Relaxed structures: Pm-3m Ca3PN(100) on I4/mmm Sr4P2O(001)

2 cells of Ca3PN(100) on 2 of Sr4P2O(001), with [001] along [010]; the film is strained by +2.1% and +2.1% in the plane and −0.5% along its normal. The learned potential PET-MAD placed the film on the substrate, for up to three pairs of terminations. DFT then relaxed up to 6 Å on each side of the interface, with the rest of the substrate held and the rest of the film rigid, and the same atoms of each slab alone.

The interface (30 Ca, 10 N, 6 O, 22 P and 24 Sr atoms), relaxed in r2SCAN+rVV10:
92
Lattice="4.796 0 0 0 9.592 0 0 0 60.48" pbc="T T F"
Sr 0.003 0.01 6.796
Sr 0.003 4.805 6.796
P 2.391 2.393 7.362
P 2.391 7.189 7.362
O 4.795 4.795 9.388
O 4.795 9.591 9.388
Sr 2.397 0 9.505
Sr 4.793 2.398 9.508
Sr 2.397 4.796 9.505
Sr 4.793 7.194 9.508
P 2.398 2.398 11.716
P 2.398 7.194 11.716
Sr 0 0 12.352
Sr 0 4.796 12.352
Sr 2.398 2.398 14.744
Sr 2.398 7.194 14.744
P 0 0 15.38
P 0 4.796 15.38
Sr 2.398 0 17.535
Sr 0 2.398 17.535
O 2.398 2.398 17.535
Sr 2.398 4.796 17.535
Sr 0 7.194 17.535
O 2.398 7.194 17.535
P 0 0 19.69
P 0 4.796 19.69
Sr 2.398 2.398 20.326
Sr 2.398 7.194 20.326
Sr 0 0 22.718
Sr 0 4.796 22.718
P 2.398 2.398 23.354
P 2.398 7.194 23.354
O 0.008 4.796 25.355
Sr 2.387 0 25.478
Sr 0.002 2.411 25.509
Sr 2.404 4.796 25.529
Sr 0.002 7.181 25.51
O 4.785 0 25.623
P 2.406 2.325 27.684
P 2.406 7.268 27.684
Sr 4.716 0.001 28.18
Sr 4.782 4.796 28.326
N 0.783 4.796 30.519
Ca 2.141 3.013 30.573
Ca 2.138 6.582 30.573
Ca 0.042 4.797 32.74
Ca 0.233 0.001 32.93
P 2.785 2.273 33.169
P 2.786 7.323 33.168
N 0.272 4.797 35.132
N 0.301 0.001 35.163
Ca 2.688 0.002 35.226
Ca 0.298 2.413 35.18
Ca 2.653 4.797 35.159
Ca 0.298 7.182 35.18
Ca 0.275 0.002 37.509
P 2.673 2.4 37.509
Ca 0.275 4.798 37.509
P 2.673 7.196 37.509
N 0.275 0.002 39.846
Ca 2.673 0.002 39.846
Ca 0.275 2.4 39.846
N 0.275 4.798 39.846
Ca 2.673 4.798 39.846
Ca 0.275 7.196 39.846
Ca 0.275 0.002 42.183
P 2.673 2.4 42.183
Ca 0.275 4.798 42.183
P 2.673 7.196 42.183
N 0.275 0.002 44.52
Ca 2.673 0.002 44.52
Ca 0.275 2.4 44.52
N 0.275 4.798 44.52
Ca 2.673 4.798 44.52
Ca 0.275 7.196 44.52
Ca 0.275 0.002 46.858
P 2.673 2.4 46.858
Ca 0.275 4.798 46.858
P 2.673 7.196 46.858
Ca 0.274 7.193 48.889
Ca 2.673 0.077 49.243
N 0.274 4.829 49.217
Ca 2.674 4.768 49.206
N 0.274 9.585 49.192
Ca 0.274 2.386 49.357
P 2.67 7.161 51.189
P 2.662 2.639 51.458
Ca 0.276 5.138 51.46
Ca 0.275 8.807 51.456
Ca 0.266 2.059 53.155
N 0.264 9.562 53.57
Ca 2.671 9.033 53.667

The strained slab of Pm-3m Ca3PN(100) alone (30 Ca, 10 N and 10 P atoms), relaxed in r2SCAN+rVV10:
50
Lattice="4.796 0 0 0 9.592 0 0 0 36" pbc="T T F"
Ca 2.663 4.249 6.493
N 0.26 4.783 6.58
Ca 0.26 6.877 7.025
Ca 0.269 0.353 8.731
Ca 0.266 4.027 8.705
P 2.659 7.435 8.704
P 2.663 2.367 8.983
Ca 0.266 7.187 10.821
Ca 2.664 4.862 10.932
N 0.266 0.04 10.964
N 0.265 4.786 10.974
Ca 2.664 9.578 10.977
Ca 0.265 2.401 11.289
Ca 0.267 0.004 13.329
P 2.664 2.402 13.329
Ca 0.267 4.8 13.329
P 2.664 7.198 13.329
N 0.267 0.004 15.666
Ca 2.664 0.004 15.666
Ca 0.267 2.402 15.666
N 0.267 4.8 15.666
Ca 2.664 4.8 15.666
Ca 0.267 7.198 15.666
Ca 0.267 0.004 18.003
P 2.664 2.402 18.003
Ca 0.267 4.8 18.003
P 2.664 7.198 18.003
N 0.267 0.004 20.34
Ca 2.664 0.004 20.34
Ca 0.267 2.402 20.34
N 0.267 4.8 20.34
Ca 2.664 4.8 20.34
Ca 0.267 7.198 20.34
Ca 0.267 0.004 22.677
P 2.664 2.402 22.677
Ca 0.267 4.8 22.677
P 2.664 7.198 22.677
Ca 0.266 7.196 24.709
N 0.266 4.832 25.036
Ca 2.665 4.77 25.026
N 0.266 9.587 25.012
Ca 2.665 0.079 25.063
Ca 0.265 2.388 25.177
P 2.662 7.163 27.009
P 2.654 2.641 27.278
Ca 0.268 5.14 27.279
Ca 0.267 8.81 27.275
Ca 0.258 2.062 28.975
N 0.256 9.565 29.39
Ca 2.663 9.036 29.487

The interface (30 Ca, 10 N, 6 O, 22 P and 24 Sr atoms), relaxed in r2SCAN+rVV10:
92
Lattice="4.796 0 0 0 9.592 0 0 0 60.48" pbc="T T F"
Sr 0.003 0.01 6.641
Sr 0.003 4.805 6.641
P 2.391 2.393 7.208
P 2.391 7.189 7.208
O 4.795 4.795 9.234
O 4.795 9.591 9.234
Sr 2.397 0 9.351
Sr 4.793 2.398 9.354
Sr 2.397 4.796 9.351
Sr 4.793 7.194 9.354
P 2.398 2.398 11.562
P 2.398 7.194 11.562
Sr 0 0 12.198
Sr 0 4.796 12.198
Sr 2.398 2.398 14.59
Sr 2.398 7.194 14.59
P 0 0 15.226
P 0 4.796 15.226
Sr 2.398 0 17.38
Sr 0 2.398 17.38
O 2.398 2.398 17.38
Sr 2.398 4.796 17.38
Sr 0 7.194 17.38
O 2.398 7.194 17.38
P 0 0 19.535
P 0 4.796 19.535
Sr 2.398 2.398 20.171
Sr 2.398 7.194 20.171
Sr 0 0 22.563
Sr 0 4.796 22.563
P 2.398 2.398 23.199
P 2.398 7.194 23.199
O 0.001 0.004 25.313
Sr 0.001 2.387 25.272
Sr 2.399 4.796 25.311
O 0.001 4.793 25.446
Sr 2.399 9.574 25.423
Sr 0.001 7.211 25.456
P 2.4 2.442 27.458
P 2.4 7.045 27.572
Sr 0.002 4.693 27.988
Sr 0.004 0.369 28.252
Ca 2.408 7.494 30.432
P 0.012 9.159 31.044
Ca 0.014 2.107 32.591
Ca 2.411 9.571 32.677
N 2.411 6.927 32.788
N 2.412 2.322 32.964
Ca 0.013 7.193 33.06
Ca 2.411 4.619 33.307
Ca 2.413 2.05 35.217
P 0.013 4.774 35.246
Ca 2.412 7.184 35.243
P 0.014 9.417 35.326
Ca 0.014 2.258 37.562
N 2.412 2.258 37.562
Ca 2.412 4.656 37.562
Ca 0.014 7.054 37.562
N 2.412 7.054 37.562
Ca 2.412 9.452 37.562
Ca 2.412 2.258 39.899
P 0.014 4.656 39.899
Ca 2.412 7.054 39.899
P 0.014 9.452 39.899
Ca 0.014 2.258 42.237
N 2.412 2.258 42.237
Ca 2.412 4.656 42.237
Ca 0.014 7.054 42.237
N 2.412 7.054 42.237
Ca 2.412 9.452 42.237
Ca 2.412 2.258 44.574
P 0.014 4.656 44.574
Ca 2.412 7.054 44.574
P 0.014 9.452 44.574
Ca 0.014 2.258 46.911
N 2.412 2.258 46.911
Ca 2.412 4.656 46.911
Ca 0.014 7.054 46.911
N 2.412 7.054 46.911
Ca 2.412 9.452 46.911
P 0.008 4.607 49.092
P 0.009 9.571 49.15
Ca 2.412 2.39 49.212
Ca 2.412 6.845 49.272
Ca 2.408 9.399 51.077
Ca 0.012 2.372 51.37
N 2.41 2.09 51.629
N 2.408 7.12 51.552
Ca 2.411 4.788 51.72
Ca 0.014 6.9 52.107
P 0.006 4.281 53.446
Ca 2.405 2.717 53.85

The strained slab of Pm-3m Ca3PN(100) alone (30 Ca, 10 N and 10 P atoms), relaxed in r2SCAN+rVV10:
50
Lattice="4.796 0 0 0 9.592 0 0 0 38.4" pbc="T T F"
Ca 2.419 7.518 7.56
P 0.021 9.07 7.958
Ca 0.021 2.07 9.394
Ca 2.418 9.572 9.689
N 2.419 6.904 9.775
N 2.419 2.321 9.885
Ca 0.021 7.188 10.061
Ca 2.418 4.607 10.312
Ca 2.423 2.058 12.17
P 0.02 4.783 12.238
Ca 2.421 7.18 12.227
P 0.022 9.41 12.293
Ca 0.023 2.259 14.526
N 2.421 2.259 14.526
Ca 2.421 4.657 14.526
Ca 0.023 7.055 14.526
N 2.421 7.055 14.526
Ca 2.421 9.453 14.526
Ca 2.421 2.259 16.863
P 0.023 4.657 16.863
Ca 2.421 7.055 16.863
P 0.023 9.453 16.863
Ca 0.023 2.259 19.201
N 2.421 2.259 19.201
Ca 2.421 4.657 19.201
Ca 0.023 7.055 19.201
N 2.421 7.055 19.201
Ca 2.421 9.453 19.201
Ca 2.421 2.259 21.538
P 0.023 4.657 21.538
Ca 2.421 7.055 21.538
P 0.023 9.453 21.538
Ca 0.023 2.259 23.875
N 2.421 2.259 23.875
Ca 2.421 4.657 23.875
Ca 0.023 7.055 23.875
N 2.421 7.055 23.875
Ca 2.421 9.453 23.875
P 0.017 4.608 26.056
P 0.018 9.572 26.114
Ca 2.421 2.392 26.176
Ca 2.421 6.846 26.236
Ca 2.417 9.4 28.041
Ca 0.021 2.373 28.334
N 2.417 7.121 28.516
N 2.419 2.091 28.593
Ca 2.421 4.789 28.684
Ca 0.023 6.901 29.071
P 0.016 4.282 30.41
Ca 2.414 2.718 30.814
